Relaxed structures: monolayer TiS3 on TaC(100)

The learned potential PET-MAD placed the sheet on the contact. DFT then relaxed the sheet and the contact's outer planes.

The sheet on a slab of the contact (C40S36Ta40Ti12), relaxed in r2SCAN+rVV10:
128
Lattice="0 10.012 0 -10.2032 0 0 0 0 29.3834" pbc="T T F"
C 0 0 7.052
C -7.142 1.001 7.052
C -4.081 2.002 7.052
C -1.02 3.004 7.052
C -8.162 4.005 7.052
C -5.102 5.006 7.052
C -2.041 6.007 7.052
C -9.183 7.008 7.052
C -6.122 8.01 7.052
C -3.061 9.011 7.052
Ta -5.102 0 7.225
Ta -2.041 1.001 7.225
Ta -9.183 2.002 7.225
Ta -6.122 3.004 7.225
Ta -3.061 4.005 7.225
Ta 0 5.006 7.225
Ta -7.142 6.007 7.225
Ta -4.081 7.008 7.225
Ta -1.02 8.01 7.225
Ta -8.162 9.011 7.225
C -5.102 0 9.259
C -2.041 1.001 9.259
C -9.183 2.002 9.259
C -6.122 3.004 9.259
C -3.061 4.005 9.259
C 0 5.006 9.259
C -7.142 6.007 9.259
C -4.081 7.008 9.259
C -1.02 8.01 9.259
C -8.162 9.011 9.259
Ta 0 0 9.377
Ta -7.142 1.001 9.377
Ta -4.081 2.002 9.377
Ta -1.02 3.004 9.377
Ta -8.162 4.005 9.377
Ta -5.102 5.006 9.377
Ta -2.041 6.007 9.377
Ta -9.183 7.008 9.377
Ta -6.122 8.01 9.377
Ta -3.061 9.011 9.377
Ta -5.102 0 11.475
Ta -2.041 1.001 11.475
Ta -9.183 2.002 11.475
Ta -6.122 3.004 11.475
Ta -3.061 4.005 11.475
Ta 0 5.006 11.475
Ta -7.142 6.007 11.475
Ta -4.081 7.008 11.475
Ta -1.02 8.01 11.475
Ta -8.162 9.011 11.475
C 0 0 11.573
C -7.142 1.001 11.573
C -4.081 2.002 11.573
C -1.02 3.004 11.573
C -8.162 4.005 11.573
C -5.102 5.006 11.573
C -2.041 6.007 11.573
C -9.183 7.008 11.573
C -6.122 8.01 11.573
C -3.061 9.011 11.573
Ta -7.162 0.996 13.631
Ta -2.018 6.008 13.618
Ta -9.168 7.012 13.615
Ta -6.131 8.007 13.605
C -5.133 0.01 13.724
C -2.053 1 13.743
Ta -4.108 2.016 13.654
C -6.123 3.009 13.736
Ta -1.013 2.979 13.669
Ta -8.147 4.035 13.666
C -3.044 4.005 13.729
C -10.196 5.015 13.748
Ta -5.074 5.024 13.651
C -7.126 6.018 13.733
C -1.024 8.005 13.719
C -8.169 9.006 13.726
Ta -3.081 9.02 13.662
Ta -0.008 9.983 13.669
C -9.178 1.996 13.753
C -4.074 7.007 13.753
S -3.724 9.438 16.295
S -0.946 2.686 16.414
S -7.873 4.407 16.403
S -0.467 9.639 16.418
S -4.324 2.493 16.508
S -4.472 4.554 16.514
S -7.786 7.526 16.69
S -0.93 7.661 16.74
S -7.413 9.539 16.716
S -7.74 2.398 16.785
S -1.019 4.699 16.803
S -4.433 7.592 16.86
Ti -6.053 3.518 18.129
Ti -2.667 3.538 18.118
Ti -9.463 3.537 18.159
Ti -9.357 8.6 18.203
Ti -2.604 8.578 18.269
Ti -6.083 8.53 18.386
S -5.968 1.01 19.041
S -2.584 1.025 19.002
S -9.401 1.038 19.053
S -9.414 6.038 19.056
S -6.043 6.019 19.054
S -2.638 6.053 19.056
S -7.736 3.545 19.906
S -4.342 3.525 19.884
S -0.959 3.513 19.899
S -7.754 8.512 20.043
S -4.294 8.559 20.015
S -0.874 8.562 19.962
Ti -7.703 1.042 20.833
Ti -4.288 1.036 20.834
Ti -0.905 1.036 20.828
Ti -4.334 6.02 20.84
Ti -0.927 6.022 20.825
Ti -7.739 6.004 20.862
S -9.387 0.029 22.331
S -5.982 0.033 22.342
S -2.578 0.025 22.337
S -9.409 2.064 22.326
S -6.003 2.068 22.309
S -2.606 2.063 22.323
S -9.451 4.98 22.328
S -6.027 4.994 22.349
S -2.63 4.999 22.318
S -2.632 7.033 22.34
S -9.447 7.015 22.367
S -6.032 7.029 22.353

The sheet on a slab of the contact (C50S36Ta50Ti12), relaxed in r2SCAN+rVV10:
148
Lattice="0 10.012 0 -10.2032 0 0 0 0 31.6088" pbc="T T F"
C -5.102 0 7.042
C -2.041 1.001 7.042
C -9.183 2.002 7.042
C -6.122 3.004 7.042
C -3.061 4.005 7.042
C 0 5.006 7.042
C -7.142 6.007 7.042
C -4.081 7.008 7.042
C -1.02 8.01 7.042
C -8.162 9.011 7.042
Ta 0 0 7.225
Ta -7.142 1.001 7.225
Ta -4.081 2.002 7.225
Ta -1.02 3.004 7.225
Ta -8.162 4.005 7.225
Ta -5.102 5.006 7.225
Ta -2.041 6.007 7.225
Ta -9.183 7.008 7.225
Ta -6.122 8.01 7.225
Ta -3.061 9.011 7.225
Ta -5.102 0 9.323
C 0 0 9.31
C -7.142 1.001 9.31
Ta -2.041 1.001 9.323
Ta -9.183 2.002 9.323
C -4.081 2.002 9.31
Ta -6.122 3.004 9.323
C -1.02 3.004 9.31
C -8.162 4.005 9.31
Ta -3.061 4.005 9.323
C -5.102 5.006 9.31
Ta 0 5.006 9.323
Ta -7.142 6.007 9.323
C -2.041 6.007 9.31
C -9.183 7.008 9.31
Ta -4.081 7.008 9.323
C -6.122 8.01 9.31
Ta -1.02 8.01 9.323
Ta -8.162 9.011 9.323
C -3.061 9.011 9.31
C -5.102 0 11.535
Ta 0 0 11.532
Ta -7.142 1.001 11.532
C -2.041 1.001 11.535
C -9.183 2.002 11.535
Ta -4.081 2.002 11.532
C -6.122 3.004 11.535
Ta -1.02 3.004 11.532
Ta -8.162 4.005 11.532
C -3.061 4.005 11.535
Ta -5.102 5.006 11.532
C 0 5.006 11.535
C -7.142 6.007 11.535
Ta -2.041 6.007 11.532
Ta -9.183 7.008 11.532
C -4.081 7.008 11.535
Ta -6.122 8.01 11.532
C -1.02 8.01 11.535
C -8.162 9.011 11.535
Ta -3.061 9.011 11.532
Ta -5.102 0 13.759
C 0 0 13.756
C -7.142 1.001 13.756
Ta -2.041 1.001 13.759
Ta -9.183 2.002 13.759
C -4.081 2.002 13.756
Ta -6.122 3.004 13.759
C -1.02 3.004 13.756
C -8.162 4.005 13.756
Ta -3.061 4.005 13.759
C -5.102 5.006 13.756
Ta 0 5.006 13.759
Ta -7.142 6.007 13.759
C -2.041 6.007 13.756
C -9.183 7.008 13.756
Ta -4.081 7.008 13.759
C -6.122 8.01 13.756
Ta -1.02 8.01 13.759
Ta -8.162 9.011 13.759
C -3.061 9.011 13.756
Ta -6.13 8.004 15.842
Ta -7.164 0.996 15.872
Ta -4.109 2.022 15.898
Ta -1.011 2.969 15.912
Ta -8.146 4.042 15.908
Ta -5.071 5.022 15.893
Ta -2.018 6.005 15.858
Ta -9.166 7.014 15.854
Ta -3.089 9.024 15.905
Ta -0.012 9.978 15.916
C -5.14 0.01 15.974
C -2.057 1.001 15.999
C -9.175 1.996 16.002
C -6.121 3.011 15.988
C -3.043 4.006 15.98
C -10.197 5.017 15.996
C -7.125 6.021 15.988
C -4.073 7.007 16.004
C -1.023 8.003 15.966
C -8.171 9.003 15.976
S -3.706 9.423 18.506
S -0.945 2.706 18.627
S -7.879 4.389 18.619
S -0.447 9.649 18.63
S -4.321 2.494 18.727
S -4.479 4.555 18.738
S -7.786 7.52 18.922
S -7.403 9.531 18.944
S -7.742 2.387 19.026
S -1.019 4.715 19.04
S -0.925 7.675 18.975
S -4.422 7.586 19.101
Ti -2.667 3.545 20.337
Ti -9.465 3.538 20.386
Ti -6.054 3.514 20.351
Ti -9.355 8.607 20.426
Ti -2.607 8.582 20.501
Ti -6.082 8.524 20.616
S -2.584 1.025 21.225
S -9.402 1.038 21.28
S -5.966 1.007 21.267
S -9.411 6.037 21.285
S -6.042 6.016 21.283
S -2.637 6.053 21.287
S -7.735 3.545 22.132
S -4.341 3.523 22.107
S -0.961 3.51 22.123
S -4.294 8.558 22.246
S -0.87 8.561 22.188
S -7.753 8.509 22.271
Ti -7.702 1.04 23.058
Ti -4.287 1.034 23.059
Ti -0.905 1.034 23.054
Ti -7.738 6.002 23.091
Ti -4.333 6.017 23.068
Ti -0.925 6.02 23.052
S -6.002 2.067 24.533
S -2.605 2.061 24.549
S -2.629 4.996 24.546
S -9.387 0.028 24.557
S -5.981 0.033 24.569
S -2.577 0.024 24.563
S -9.408 2.062 24.55
S -9.45 4.978 24.556
S -6.026 4.992 24.579
S -9.446 7.013 24.596
S -6.03 7.027 24.582
S -2.629 7.03 24.569
